Relaxed structures: amorphous SiO2/HfO2 with an oxide layer of 50% Ag and 50% Nd

Each slab has the added oxide between SiO2 below and HfO2 above. Learned potentials melted, quenched and relaxed it. DFT then relaxed only its middle, for up to 12 steps.

A slab (Ag4Hf24Nd4O104Si24), relaxed in r2SCAN:
160
Lattice="10.5 0 0 0 10.5 0 0 0 29" pbc="T T F"
O 6.726 3.791 5.211
O 4.233 2.712 5.281
O 1.91 1.123 5.67
O 9.252 4.657 5.707
Si 5.255 3.833 5.896
O 4.84 5.424 5.875
O 0.233 6.815 6.024
O 0.331 9.541 6.046
Si 3.357 1.663 6.197
Si 7.985 3.82 6.239
O 4.16 0.255 6.425
O 8.543 8.26 6.5
O 8.288 2.269 6.557
Si 10.364 5.351 6.662
Si 10.164 8.204 6.659
Si 1.011 0.326 6.772
O 1.026 4.237 6.805
O 6.202 9.382 6.899
O 4.175 7.852 7.031
Si 4.406 6.244 7.241
Si 4.647 9.438 7.278
O 10.489 1.35 7.477
O 2.946 2.609 7.478
O 5.408 3.419 7.493
O 7.623 4.59 7.629
O 3.037 5.492 7.631
Si 7.622 9.087 7.553
Si 8.918 1.454 7.796
Si 2.288 4.052 7.806
O 8.337 10.475 7.889
O 1.908 10.267 7.996
O 9.9 5.67 8.195
O 10.433 8.205 8.273
O 5.475 5.844 8.449
Si 6.268 4.406 8.482
O 4.267 9.809 8.819
O 7.386 8.302 8.938
O 8.599 2.178 9.193
Si 10.288 6.881 9.201
Si 2.748 9.958 9.342
O 2.005 3.963 9.418
O 6.729 3.896 9.939
O 1.15 6.421 9.877
O 2.558 8.546 10.129
O 2.51 0.685 10.355
O 9.231 7.157 10.361
Si 8.041 8.297 10.445
Si 8.024 2.988 10.475
Si 1.852 5.141 10.504
O 3.265 5.896 10.932
O 8.499 9.71 10.945
O 9.371 3.765 10.992
Si 3.026 7.522 11.29
O 6.929 7.556 11.387
O 1.154 4.618 11.848
Si 2.037 0.914 11.893
O 7.383 2.452 11.879
O 0.913 2.084 11.951
O 4.399 7.975 11.977
Ag 5.28 1.884 12.104
Si 0.045 3.448 12.101
O 1.867 7.499 12.419
O 1.24 10.103 12.4
Ag 7.494 0.098 12.618
Ag 4.249 4.67 12.56
Si 5.902 7.68 12.601
O 3.378 1.065 12.8
Si 1.267 8.758 13.271
O 5.95 6.258 13.416
O 9.8 3.497 13.527
O 10.243 8.393 13.625
O 6.083 8.985 13.554
Nd 7.565 4.412 13.773
O 5.177 3.458 14.167
O 8.731 6.233 14.245
O 2.31 8.915 14.515
Nd 4.398 10.206 14.515
O 2.4 3.482 14.656
Si 9.42 7.57 14.754
Si 3.894 3.28 15.201
O 8.256 8.539 15.379
Nd 0.337 2.703 15.519
Ag 6.304 6.971 15.587
O 9.389 0.935 15.706
O 6.27 0.621 15.755
O 3.989 1.758 15.906
Nd 2.605 7.145 16.044
O 0.039 7.418 15.959
O 4.146 4.468 16.329
O 4.513 8.48 16.302
Hf 8.017 10.261 16.265
O 9.475 4.268 16.403
Hf 5.179 1.245 17.512
O 1.75 9.015 17.597
O 6.349 2.949 17.787
O 1.053 3.227 17.778
O 1.225 6.268 17.852
O 6.299 6.263 17.868
Hf 10.467 8.106 17.887
O 6.509 9.96 17.898
O 3.837 6.552 17.983
O 9.024 9.468 18.044
Hf 10.24 4.789 18.094
Hf 4.863 4.588 18.183
Hf 4.996 8.315 18.272
O 4.043 10.263 18.424
O 3.92 2.589 18.479
O 9.206 6.687 18.567
O 8.716 1.308 19.253
O 8.677 4.388 19.325
Hf 2.186 2.974 19.392
Hf 7.501 6.199 19.435
Hf 2.341 9.776 19.389
Hf 7.474 2.8 19.47
Hf 2.424 6.419 19.504
Hf 7.685 10.138 19.507
O 3.456 4.698 19.636
O 1.481 1.086 19.845
O 6.556 8.122 19.828
O 3.598 8.168 19.805
O 6.23 1.108 19.928
O 6.194 4.605 19.936
O 0.915 8.15 19.875
O 0.96 4.683 19.96
O 2.198 2.881 21.58
O 7.447 2.884 21.579
O 2.195 6.372 21.581
O 7.446 6.374 21.581
O 2.193 9.873 21.577
O 7.443 9.877 21.576
O 4.92 2.874 21.78
O 10.168 2.876 21.774
O 4.918 6.372 21.781
O 10.168 6.375 21.777
O 4.915 9.87 21.774
O 10.167 9.876 21.768
Hf 0.781 1.125 22.06
Hf 6.029 1.122 22.061
Hf 0.784 4.625 22.064
Hf 6.034 4.624 22.068
Hf 0.78 8.124 22.06
Hf 6.029 8.122 22.064
Hf 3.445 2.871 23.167
Hf 8.696 2.873 23.164
Hf 3.444 6.369 23.169
Hf 8.695 6.374 23.166
Hf 3.443 9.868 23.165
Hf 8.695 9.874 23.16
O 2.147 1.126 23.534
O 7.398 1.128 23.533
O 2.151 4.624 23.542
O 7.402 4.627 23.543
O 2.147 8.121 23.536
O 7.399 8.129 23.535
O 4.588 1.116 23.587
O 9.84 1.122 23.585
O 4.593 4.62 23.593
O 9.843 4.623 23.587
O 4.588 8.121 23.591
O 9.84 8.127 23.586

A slab (Ag4Hf24Nd4O104Si24), relaxed in r2SCAN:
160
Lattice="10.5 0 0 0 10.5 0 0 0 29" pbc="T T F"
O 2.177 1.953 5.013
O 4.917 3.121 5.275
O 10.025 1.533 5.431
O 7.594 2.522 5.528
O 1.139 9.95 5.533
O 7.888 10.375 5.66
Si 1.027 1.058 5.792
Si 3.613 2.255 5.786
O 4.228 0.771 5.96
Si 8.544 1.323 6.076
Si 6.32 3.353 6.112
O 6.665 4.953 6.12
O 7.317 7.693 6.058
O 0.892 7.412 6.272
O 9.104 5.886 6.393
O 3.289 8.769 6.411
O 0.946 4.78 6.614
Si 1.653 8.799 6.58
Si 7.544 6.204 6.7
Si 7.343 9.203 6.66
Si 0.102 6.146 6.922
Si 4.272 9.977 6.93
O 3.107 3.1 7.086
O 5.803 9.532 7.052
O 1.308 1.248 7.397
O 6.145 2.661 7.591
Si 2.081 4.221 7.622
O 8.712 1.345 7.721
O 8.376 9.32 7.941
O 3.034 5.487 7.977
O 1.35 9.315 8.122
O 3.615 0.023 8.315
O 7.179 6.339 8.279
Si 2.012 0.276 8.508
O 10.498 6.438 8.502
Si 8.544 0.18 8.845
O 5.132 4.377 9.041
O 1.545 3.792 9.126
Si 5.777 2.892 9.166
Si 4.064 5.518 9.19
O 4.875 6.907 9.335
O 7.217 0.364 9.7
Si 6.458 6.754 9.651
O 9.854 0.097 9.784
O 9.058 4.743 9.832
O 4.793 1.921 9.944
Si 9.998 6.033 9.972
O 1.893 0.659 10.051
O 7.112 3.103 10.078
O 6.886 8.16 10.392
O 3.358 8.959 10.471
Si 1.815 4.405 10.621
O 3.22 5.268 10.575
Nd 5.247 10.348 10.659
Si 7.799 4.357 10.777
O 6.776 5.639 10.776
O 9.23 7.169 10.817
O 0.711 5.578 10.944
Si 2.371 10.014 11.171
Si 10.125 10.214 11.323
Si 8.095 8.06 11.54
O 0.939 9.29 11.546
Ag 3.66 7.096 11.808
O 1.783 3.493 11.914
O 8.775 9.477 11.866
O 3.291 0.297 12.227
O 10.451 0.98 12.264
O 8.3 4.126 12.283
Ag 3.72 2.513 12.638
O 7.399 7.546 12.894
O 4.772 8.361 13.108
Nd 10.454 3.815 13.293
Ag 6.689 3.31 13.436
Si 10.418 0.982 13.916
Si 6.197 8.147 13.86
O 9.122 1.977 14.08
Ag 4.005 0.085 14.394
O 1.184 1.848 14.419
O 5.239 2.261 14.502
O 6.66 9.544 14.505
O 10.123 10.038 14.594
O 5.811 6.927 14.913
O 0.78 6.841 15.063
Nd 3.238 6.898 15.156
O 0.39 4.17 15.435
O 2.531 8.96 15.354
Nd 7.829 0.732 15.489
Hf 0.65 8.727 15.799
O 3.515 4.503 15.972
Hf 4.749 2.866 16.336
O 6.457 4.817 16.295
Si 6.231 6.421 16.428
Hf 1.173 2.556 16.476
O 10.077 1.441 16.625
O 3.101 1.682 16.625
O 6.567 2.043 16.941
Hf 0.143 5.66 16.854
O 7.402 7.33 16.991
O 10.017 7.694 17.224
O 4.792 6.759 17.25
O 8.932 4.778 17.375
O 1.969 6.767 17.362
O 1.151 9.774 17.624
O 8.173 10.262 17.575
O 1.389 4.215 17.767
O 4.794 9.753 17.792
Hf 7.292 3.954 18.034
Hf 3.246 5.001 17.975
O 4.986 3.979 18.157
Hf 3.037 0.389 18.411
Hf 9.936 0.526 18.444
Hf 6.438 0.276 18.521
O 1.323 1.709 18.575
O 4.761 1.553 18.74
O 8.429 2.217 18.73
Hf 8.392 7.598 18.779
Hf 1.084 7.981 18.977
Hf 4.73 7.999 18.997
O 7.087 5.881 19.178
O 10.234 6.347 19.24
O 6.638 8.782 19.278
O 2.957 8.985 19.317
O 3.36 6.38 19.382
O 9.892 9.082 19.376
O 3.118 3.747 19.97
O 6.699 3.584 20.15
O 10.197 3.706 20.223
O 6.668 1.046 20.374
O 3.044 1.151 20.389
O 10.139 1.188 20.414
Hf 4.881 2.665 20.497
Hf 1.39 2.687 20.572
Hf 8.51 2.717 20.71
O 1.417 7.132 21.001
O 4.919 7.131 20.996
O 8.431 7.128 21
Hf 3.188 5.598 21.198
Hf 6.693 5.595 21.198
Hf 10.189 5.594 21.2
O 1.437 4.609 21.697
O 4.939 4.611 21.695
O 8.437 4.605 21.705
O 1.422 9.702 21.678
O 4.927 9.704 21.666
O 8.422 9.698 21.681
Hf 3.169 0.303 22.215
Hf 6.67 0.303 22.227
Hf 10.167 0.301 22.225
O 1.427 1.639 22.38
O 4.926 1.639 22.382
O 8.428 1.635 22.398
Hf 1.424 8.034 22.807
Hf 4.925 8.039 22.802
Hf 8.428 8.031 22.808
O 3.178 6.784 22.939
O 6.678 6.786 22.936
O 10.178 6.78 22.945
O 3.18 9.225 23.518
O 6.668 9.224 23.527
O 10.174 9.221 23.527

A slab (Ag4Hf24Nd4O104Si24), relaxed in r2SCAN:
160
Lattice="10.5 0 0 0 10.5 0 0 0 29" pbc="T T F"
O 7.251 0.693 5.336
O 4.544 0.043 5.419
O 0.292 7.362 5.367
O 1.915 9.595 5.491
O 9.718 9.804 5.452
O 3.735 7.748 5.561
O 5.562 2.706 5.809
O 0.119 4.393 5.784
Si 0.486 8.895 5.936
Si 3.477 9.357 5.941
Si 5.759 1.071 5.973
Si 8.717 0.44 6.068
O 9.642 1.796 6.066
O 4.323 5.068 6.066
Si 0.344 5.976 6.263
Si 3.5 6.407 6.523
Si 5.507 4.121 6.681
O 1.92 6.02 6.741
Si 10.071 3.192 6.778
O 6.832 5.11 6.813
O 9.479 6.137 7.193
O 8.721 3.647 7.543
O 8.28 10.356 7.539
O 5.866 0.78 7.569
O 0.529 8.757 7.57
O 3.595 9.379 7.57
Si 8.234 5.179 7.68
O 4.152 6.838 7.95
O 0.654 3.058 7.995
O 6.113 8.684 7.956
O 5.189 3.599 8.189
Si 6.819 10.139 8.222
Si 4.563 8.34 8.374
O 0.574 0.648 8.566
Si 0.458 9.596 8.942
Si 0.239 2.065 9.229
O 7.989 5.396 9.217
O 9.155 2.021 9.499
O 9.472 9.298 9.613
O 7.061 0.128 9.75
Si 5.545 3.681 9.76
O 4.492 8.616 9.985
O 1.497 8.963 10.008
O 6.753 2.705 10.067
Si 7.835 1.502 10.285
O 5.795 5.197 10.428
O 10.207 7.047 10.549
O 7.541 7.46 10.542
O 1.091 2.346 10.557
Si 7.352 5.825 10.632
O 4.251 3.234 10.686
O 2.418 6.59 10.701
Si 9.008 8.165 10.662
Si 1.213 7.602 10.889
O 4.181 0.567 10.953
Si 4.406 9.512 11.328
O 8.227 1.314 11.796
Si 4.24 1.965 11.776
O 8.07 5.22 11.904
Si 1.352 2.758 12.106
Nd 3.65 5.452 12.053
O 9.012 8.865 12.122
O 1.269 4.358 12.289
O 5.748 9.399 12.296
O 3.303 8.999 12.377
O 2.827 2.225 12.546
O 0.988 8.048 12.459
O 5.438 2.085 12.795
O 5.475 6.772 12.873
O 0.287 2.139 13.148
Nd 9.62 4.377 13.275
Si 2.294 8.203 13.391
Si 5.821 8.197 13.469
Nd 7.083 0.787 13.573
Si 8.922 8.609 13.69
O 2.81 6.735 13.78
O 7.323 8.568 14.045
O 8.152 2.852 14.333
O 9.517 7.231 14.32
O 9.413 9.995 14.427
O 3.736 0.746 14.738
O 1.969 9.178 14.665
O 4.945 8.592 14.789
Nd 0.87 0.767 14.921
O 4.975 3.98 15.186
Ag 4.293 6.167 15.415
O 1.915 2.925 15.581
O 10.169 4.752 15.609
Hf 3.829 2.454 15.716
Hf 6.894 3.561 15.655
O 6.152 1.462 15.808
O 7.534 5.419 15.813
Hf 3.667 9.619 15.927
Hf 9.15 6.484 16.127
Ag 8.774 9.84 16.495
Hf 0.57 3.572 16.878
O 3.011 7.943 16.923
O 2.193 0.21 17.08
O 10.439 1.717 17.111
O 8.014 7.641 17.244
O 0.272 6.919 17.451
O 4.787 10.164 17.616
O 4.181 2.293 17.668
O 7.192 3.009 17.702
Hf 6.33 1.021 17.766
Hf 1.515 8.425 18.143
Ag 4.52 7.146 18.183
O 1.621 4.495 18.252
O 10.307 9.48 18.285
O 9.461 4.504 18.358
O 7.554 10.151 18.376
Hf 0.579 0.691 18.876
Hf 3.651 0.725 19.023
Ag 3.834 4.259 19.144
Hf 0.401 5.789 19.133
Hf 7.718 8.236 19.057
Hf 8.113 3.509 19.318
O 2.129 9.877 19.382
O 1.947 7.057 19.535
O 6.066 7.272 19.533
O 5.603 1.548 19.595
O 2.15 1.916 19.563
O 9.269 1.985 19.576
O 9.262 7.043 19.651
O 0.498 0.39 21.209
O 3.994 0.386 21.21
O 7.493 0.389 21.207
O 0.496 5.639 21.212
O 3.996 5.637 21.21
O 7.493 5.639 21.213
O 0.496 2.916 21.404
O 3.995 2.913 21.405
O 7.495 2.915 21.404
O 0.494 8.164 21.403
O 3.995 8.162 21.404
O 7.494 8.164 21.404
Hf 2.244 1.799 21.696
Hf 5.744 1.799 21.695
Hf 9.245 1.801 21.691
Hf 2.244 7.048 21.693
Hf 5.744 7.048 21.695
Hf 9.244 7.05 21.696
Hf 0.496 4.384 22.796
Hf 3.996 4.383 22.793
Hf 7.495 4.384 22.795
Hf 0.496 9.634 22.791
Hf 3.995 9.632 22.794
Hf 7.495 9.635 22.791
O 2.244 0.425 23.167
O 5.745 0.425 23.166
O 9.244 0.427 23.161
O 2.245 3.234 23.222
O 5.746 3.234 23.221
O 9.245 3.236 23.219
O 2.246 5.675 23.166
O 5.743 5.675 23.168
O 9.245 5.678 23.168
O 2.244 8.484 23.218
O 5.745 8.484 23.22
O 9.245 8.487 23.219

A slab (Ag4Hf24Nd4O104Si24), relaxed in r2SCAN:
160
Lattice="10.5 0 0 0 10.5 0 0 0 29" pbc="T T F"
O 6.674 5.241 5.352
O 9.338 4.465 5.492
O 5.724 2.921 5.596
O 8.583 6.984 5.581
O 5.652 0.36 5.725
O 3.814 4.537 5.807
O 0.122 8.522 5.823
O 7.84 9.416 5.82
O 0.932 2.723 5.868
Si 8.158 5.497 5.981
O 5.369 8.294 5.972
O 1.144 0.239 6.066
Si 5.435 4.437 6.051
O 3.397 1.702 6.159
O 3.029 6.829 6.188
Si 9.041 8.372 6.237
Si 5.002 1.686 6.342
Si 0.051 3.935 6.446
Si 6.322 9.556 6.386
Si 1.845 1.586 6.569
O 1.177 5.092 6.668
O 2.973 9.179 6.713
Si 1.333 9.261 6.67
Si 2.759 5.348 6.769
Si 4.019 7.942 6.804
O 5.596 4.886 7.613
O 8.157 5.403 7.609
O 9.838 3.473 7.841
O 5.412 1.902 7.887
O 8.956 8.503 7.859
O 6.14 9.698 8.004
O 1.737 1.59 8.188
O 4.577 7.365 8.24
O 0.969 8.95 8.227
O 3.217 5.222 8.352
Si 8.679 4.283 8.659
Si 4.744 5.787 8.666
O 9.903 0.354 8.921
Si 9.995 9.21 8.872
O 7.448 3.324 9.117
Si 6.072 2.47 9.267
Si 0.772 1.28 9.442
Si 5.885 10.182 9.501
O 6.642 1.059 9.881
O 4.295 10.264 9.867
O 8.962 5.047 10.037
O 0.458 2.72 10.143
Ag 7.187 6.885 10.112
O 5.23 5.775 10.165
O 10.126 8.222 10.231
O 5.004 3.05 10.26
O 1.681 0.354 10.447
O 6.768 9.147 10.384
O 0.869 5.634 10.583
Si 3.14 10.396 11.006
Si 0.863 4.024 11.108
Si 0.131 6.983 11.212
Si 8.789 4.918 11.701
O 2.274 3.752 11.784
O 3.054 8.971 11.754
Ag 7.707 2.12 12.024
Nd 4.566 4.444 11.958
O 9.296 6.462 12.032
Si 7.1 9.469 11.966
O 10.062 3.974 12.141
O 3.537 0.972 12.183
O 7.359 4.441 12.177
O 8.396 10.37 12.266
O 1.1 7.48 12.448
O 7.014 7.952 12.501
O 5.85 10.39 12.461
O 3.683 6.538 12.792
Si 2.695 7.811 12.812
Si 4.834 0.902 13.169
O 5.356 2.404 13.471
Ag 1.976 2.615 13.607
Hf 7.205 7.153 14.286
O 2.774 8.144 14.413
Nd 9.254 0.01 14.481
O 3.689 4.315 14.491
O 4.465 0.175 14.584
O 5.818 5.63 14.848
O 8.644 5.81 14.829
O 8.602 8.438 14.76
O 5.78 8.389 15.046
O 0.615 9.478 15.047
Hf 3.829 6.416 15.091
Nd 0.095 7.232 15.167
Hf 5.452 3.545 15.26
O 7.008 0.284 15.435
O 7.497 3.392 15.475
Si 5.635 9.922 15.545
O 2.082 2.063 15.661
O 1.919 5.758 15.678
Nd 2.421 10.314 16.071
Hf 2.365 3.918 16.378
Hf 8.312 4.942 16.606
O 9.41 0.834 16.664
O 5.579 2.139 16.744
Hf 7.594 1.808 16.912
O 9.912 3.85 16.942
O 4.289 4.159 16.93
O 4.145 7.077 16.919
O 4.874 9.983 16.972
O 9.442 6.792 17.14
O 6.952 6.052 17.782
O 1.22 10.095 17.963
O 7.313 3.448 18.146
O 1.855 3.803 18.263
O 7.464 0.506 18.434
Hf 9.907 0.075 18.465
Hf 5.359 3.415 18.629
Hf 5.204 7.007 18.557
Hf 0.025 3.7 18.84
Hf 8.444 7.13 18.797
O 6.771 8.402 18.75
Hf 5.678 10.247 18.863
O 4.692 1.64 19.273
O 9.828 1.873 19.288
O 4.62 5.221 19.322
O 4.287 8.716 19.339
O 9.464 8.782 19.29
O 9.435 5.33 19.352
Ag 1.789 8.427 19.418
O 0.443 0.007 20.97
O 5.691 -0.001 20.965
O 0.437 3.516 20.967
O 5.686 3.502 20.961
O 0.445 7.022 20.977
O 5.693 6.997 20.968
O 3.162 0.006 21.162
O 8.412 0.006 21.166
O 3.156 3.505 21.153
O 8.409 3.512 21.16
O 3.163 7.008 21.165
O 8.415 7.01 21.172
Hf 4.273 1.756 21.442
Hf 9.522 1.761 21.447
Hf 4.276 5.255 21.444
Hf 4.278 8.756 21.449
Hf 9.527 5.26 21.456
Hf 9.531 8.761 21.461
Hf 6.934 3.505 22.549
Hf 1.689 0.009 22.555
Hf 6.938 0.004 22.553
Hf 1.688 3.509 22.55
Hf 1.694 7.01 22.56
Hf 6.94 7.003 22.557
O 0.388 1.768 22.921
O 5.637 1.756 22.919
O 5.641 5.248 22.922
O 0.396 5.264 22.93
O 0.394 8.768 22.941
O 5.643 8.752 22.927
O 2.832 1.76 22.972
O 8.079 1.757 22.972
O 2.838 5.255 22.971
O 8.084 5.253 22.981
O 2.838 8.761 22.977
O 8.084 8.757 22.983

A slab (Ag4Hf24Nd4O104Si24), relaxed in r2SCAN:
160
Lattice="10.5 0 0 0 10.5 0 0 0 29" pbc="T T F"
O 9.456 5.36 5.229
O 6.75 5.894 5.25
O 4.896 7.964 5.224
O 4.37 0.25 5.525
O 0.571 7.324 5.525
O 1.628 4.806 5.611
O 2.514 9.02 5.626
O 4.18 5.397 5.682
Si 5.356 6.507 5.843
Si 4.083 9.208 5.949
O 6.089 2.103 5.991
O 3.513 2.834 5.97
Si 0.357 5.767 5.964
O 0.042 10.028 5.979
Si 8.049 5.33 6.055
Si 1.043 8.726 6.185
Si 4.574 1.642 6.343
Si 3.06 4.377 6.283
O 7.927 3.803 6.564
O 8.487 1.21 6.76
Si 7.349 2.369 6.972
Si 9.803 0.37 7.183
O 8.207 6.273 7.376
O 5.62 6.753 7.426
O 4.476 9.098 7.529
O 0.142 5.611 7.585
O 1.114 8.47 7.777
O 4.504 1.344 7.947
O 0.369 1.413 7.887
O 2.906 4.525 7.907
O 9.441 9.755 8.311
Si 4.758 7.742 8.363
O 6.78 2.412 8.508
Si 9.351 6.058 8.49
O 3.315 7.041 8.53
Si 0.017 8.71 8.935
Si 5.511 1.633 9.184
O 0.925 3.531 9.182
Si 2.87 5.57 9.163
Si 0.495 2.005 9.346
O 9.616 7.434 9.274
O 9.302 4.986 9.68
O 5.573 8.085 9.712
O 5.77 0.203 9.875
O 1.432 5.864 9.922
Si 0.347 4.685 10.128
O 1.712 1.324 10.156
O 9.667 2.001 10.296
O 4.957 2.614 10.325
O 0.823 9.217 10.262
O 3.688 4.853 10.404
O 3.482 9.28 10.42
Si 5.109 9.398 10.575
Si 4.184 3.588 11.332
Si 2.114 9.196 11.274
O 0.17 4.094 11.626
Si 1.852 1.473 11.753
Si 9.781 2.65 11.809
O 3 2.596 12.051
O 5.527 9.361 12.101
O 2.295 0.018 12.278
O 1.949 7.942 12.262
O 0.463 1.775 12.531
O 8.46 2.932 12.57
O 4.97 4.071 12.655
Ag 9.689 5.339 13.235
O 6.064 1.171 13.395
Ag 3.406 5.311 13.54
Si 6.077 10.042 13.5
O 10.065 7.673 13.553
Si 1.192 7.707 13.713
O 7.375 9.152 13.862
Nd 6.913 3.476 14.156
O 1.716 6.274 14.287
Nd 3.888 1.502 14.409
O 7.829 5.762 14.386
O 4.846 9.798 14.598
O 1.588 8.955 14.684
Hf 8.328 7.641 14.78
O 2.15 2.738 15.225
Ag 0.081 2.612 15.37
O 8.429 2.31 15.591
O 5.029 2.933 15.69
Ag 0.221 5.362 15.831
O 9.521 10.357 15.752
O 6.849 0.266 16.203
O 6.756 7.683 16.181
Si 8.359 0.827 16.292
O 9.781 7.715 16.285
Hf 0.668 9.392 16.345
Hf 5.348 9.25 16.543
Nd 3.117 3.99 16.835
O 3.678 8.194 16.773
O 1.364 0.464 17.34
O 4.637 0.255 17.725
O 8.476 1.095 17.918
Nd 6.141 2.133 17.858
O 6.594 4.504 17.937
O 1.341 5.726 17.89
O 4.551 5.922 17.924
Hf 6.533 6.63 17.913
O 8.485 5.98 17.994
O 1.163 8.349 18.025
Hf 2.935 7.253 18.346
Hf 9.995 7.231 18.352
O 5.893 8.536 18.506
O 1.718 3.033 18.589
O 4.246 3.151 18.578
O 8.856 8.703 18.899
Hf 1.439 1.175 19.129
O 9.841 3.625 19.523
Hf 8.117 4.541 19.582
Hf 1.07 4.627 19.635
Hf 5 4.618 19.611
Hf 4.695 9.91 19.594
Hf 8.431 10.441 19.579
O 3.405 8.446 19.762
O 6.524 0.517 19.946
O 3.146 0.781 20.04
O 6.622 3.306 20.033
O 3.033 5.628 19.98
O 6.584 6.094 20.012
O 10.175 0.787 20.056
O 10.194 6.176 20.067
O 1.343 4.819 21.709
O 4.85 4.819 21.712
O 8.343 4.816 21.713
O 1.343 10.068 21.709
O 4.853 10.068 21.711
O 8.344 10.067 21.714
O 1.342 2.092 21.902
O 4.845 2.093 21.904
O 8.342 2.091 21.91
O 1.345 7.343 21.901
O 4.847 7.343 21.905
O 8.345 7.342 21.907
Hf 3.095 0.979 22.193
Hf 6.593 0.976 22.198
Hf 10.092 0.977 22.196
Hf 3.095 6.229 22.193
Hf 6.596 6.226 22.197
Hf 10.094 6.228 22.195
Hf 1.344 3.563 23.291
Hf 4.845 3.563 23.294
Hf 8.343 3.562 23.297
Hf 1.346 8.813 23.292
Hf 4.848 8.813 23.294
Hf 8.346 8.812 23.296
O 3.092 2.415 23.717
O 6.591 2.412 23.724
O 10.095 2.414 23.721
O 3.093 4.855 23.663
O 6.594 4.853 23.67
O 10.092 4.855 23.668
O 3.095 7.665 23.719
O 6.596 7.662 23.723
O 10.097 7.664 23.719
O 3.096 10.105 23.662
O 6.595 10.103 23.672
O 10.095 10.105 23.669

A slab (Ag4Hf24Nd4O104Si24), relaxed in r2SCAN:
160
Lattice="10.5 0 0 0 10.5 0 0 0 29" pbc="T T F"
O 3.771 7.743 5.368
O 9.585 5.311 5.471
O 9.933 0.17 5.646
O 9.465 2.635 5.594
O 1.26 6.575 5.645
O 5.697 9.625 5.649
O 1.648 9.165 5.746
O 7.476 1.032 6.009
O 9.752 8.157 6.024
O 6.062 6.858 6.139
Si 2.315 7.725 6.064
Si 10.224 6.617 6.209
Si 5.131 8.196 6.155
O 4.958 1.707 6.345
Si 9.016 1.282 6.362
Si 9.757 3.975 6.399
Si 0.182 9.459 6.362
Si 6.038 0.501 6.471
O 5.662 4.224 6.713
O 0.708 3.971 7.117
Si 4.71 3.021 7.283
O 3.136 3.356 7.311
Si 5.891 5.716 7.313
O 8.655 4.036 7.588
O 2.402 7.455 7.674
O 4.741 8.423 7.726
O 9.818 6.382 7.781
O 0.458 9.829 7.938
O 6.136 0.165 8.031
O 9.345 1.273 7.983
Si 1.774 3.389 8.182
O 4.539 5.926 8.205
O 7.151 5.95 8.302
Si 8.667 5.42 8.422
Si 3.788 7.325 8.481
O 1.317 1.88 8.613
Si 0.189 0.711 8.771
O 5.104 2.772 8.827
Si 5.816 1.282 9.24
O 1.755 4.302 9.496
Ag 0.494 7.295 9.491
O 7.225 1.488 9.989
O 8.944 5.513 10.017
O 3.534 7.242 10.054
O 4.764 0.608 10.217
O 0.008 0.605 10.37
O 3.086 2.46 10.792
Si 2.123 3.726 10.984
Si 3.52 0.928 11.198
O 2.673 10.113 11.348
O 1.379 7.356 11.408
O 8.193 7.781 11.38
Si 8.448 6.111 11.542
Si 2.859 6.74 11.463
Si 7.619 1.297 11.55
Si 10.471 1.58 11.725
O 0.806 3.031 11.706
O 2.699 5.064 11.702
O 8.969 2.154 11.809
O 5.627 8.848 11.894
O 7.935 10.244 11.936
O 7.144 5.435 12.132
Si 7.173 8.789 12.258
O 6.472 2.005 12.414
O 9.765 6.038 12.479
O 3.67 7.302 12.719
Nd 0.045 8.611 12.705
O 3.984 1.132 12.773
O 0.272 0.614 12.966
Hf 4.107 9.329 13.224
Si 5.418 1.511 13.553
O 7.441 8.37 13.81
O 2.09 9.396 13.885
O 5.725 0.019 14
Nd 0.041 4.472 14.033
Nd 6.377 4.906 14.226
O 5.232 2.785 14.488
O 1.43 2.571 14.611
O 8.483 4.214 14.723
Ag 2.662 6.804 14.66
Hf 1.432 0.586 14.778
O 10.122 8.04 14.784
O 4.573 8.591 15.114
O 4.291 5.151 15.541
O 3.261 0.708 15.591
O 1.216 5.465 15.749
Hf 6.681 8.444 15.661
O 6.455 6.505 15.937
Nd 3.395 3.074 16.053
Ag 8.575 2.872 16.207
O 0.191 10.206 16.203
Si 10.079 8.628 16.255
O 6.29 10.249 16.52
Hf 4.166 9.886 16.812
O 8.597 8.61 16.977
Si 1.256 6.124 17.226
Hf 4.702 6.049 17.255
O 0.431 7.604 17.251
O 1.616 2.253 17.54
O 5.388 2.39 17.452
O 5.182 8.063 17.532
O 8.745 1.4 17.602
O 2.683 6.819 17.628
O 2.462 9.652 17.837
Hf 0.116 1.042 18.138
Hf 6.768 0.997 18.09
O 3.515 4.352 18.105
O 0.811 5.067 18.356
O 5.951 5.172 18.54
O 4.913 10.485 18.649
Hf 1.808 8.359 19.14
O 0.042 9.822 19.073
Hf 5.174 3.428 19.182
Hf 1.831 3.478 19.177
Hf 8.869 8.572 19.283
O 7.365 9.941 19.27
Hf 5.555 8.764 19.403
Ag 7.964 4.844 19.631
O 0.24 2.247 19.713
O 6.82 2.281 19.691
O 7.189 7.465 19.741
O 3.494 2.453 19.811
O 0.021 7.431 19.81
O 3.662 7.835 19.811
O 1.823 3.544 21.403
O 5.329 3.543 21.397
O 8.828 3.545 21.4
O 1.828 8.795 21.413
O 5.33 8.796 21.413
O 8.832 8.798 21.414
O 1.828 1.018 21.6
O 5.328 1.016 21.599
O 8.828 1.017 21.607
O 1.83 6.269 21.601
O 5.329 6.27 21.596
O 8.829 6.272 21.601
Hf 0.077 2.135 21.889
Hf 3.578 2.134 21.883
Hf 7.078 2.132 21.885
Hf 0.079 7.388 21.895
Hf 3.58 7.386 21.894
Hf 7.079 7.387 21.893
Hf 1.828 4.798 22.987
Hf 5.328 4.796 22.981
Hf 8.826 4.796 22.985
Hf 8.828 10.049 23
Hf 1.828 10.051 22.996
Hf 5.327 10.051 22.996
O 0.079 0.7 23.421
O 3.578 0.701 23.417
O 7.075 0.698 23.421
O 0.074 3.505 23.36
O 3.579 3.505 23.352
O 7.077 3.503 23.354
O 0.078 5.945 23.415
O 3.58 5.945 23.415
O 7.076 5.944 23.414
O 0.081 8.757 23.37
O 3.578 8.757 23.367
O 7.08 8.755 23.369
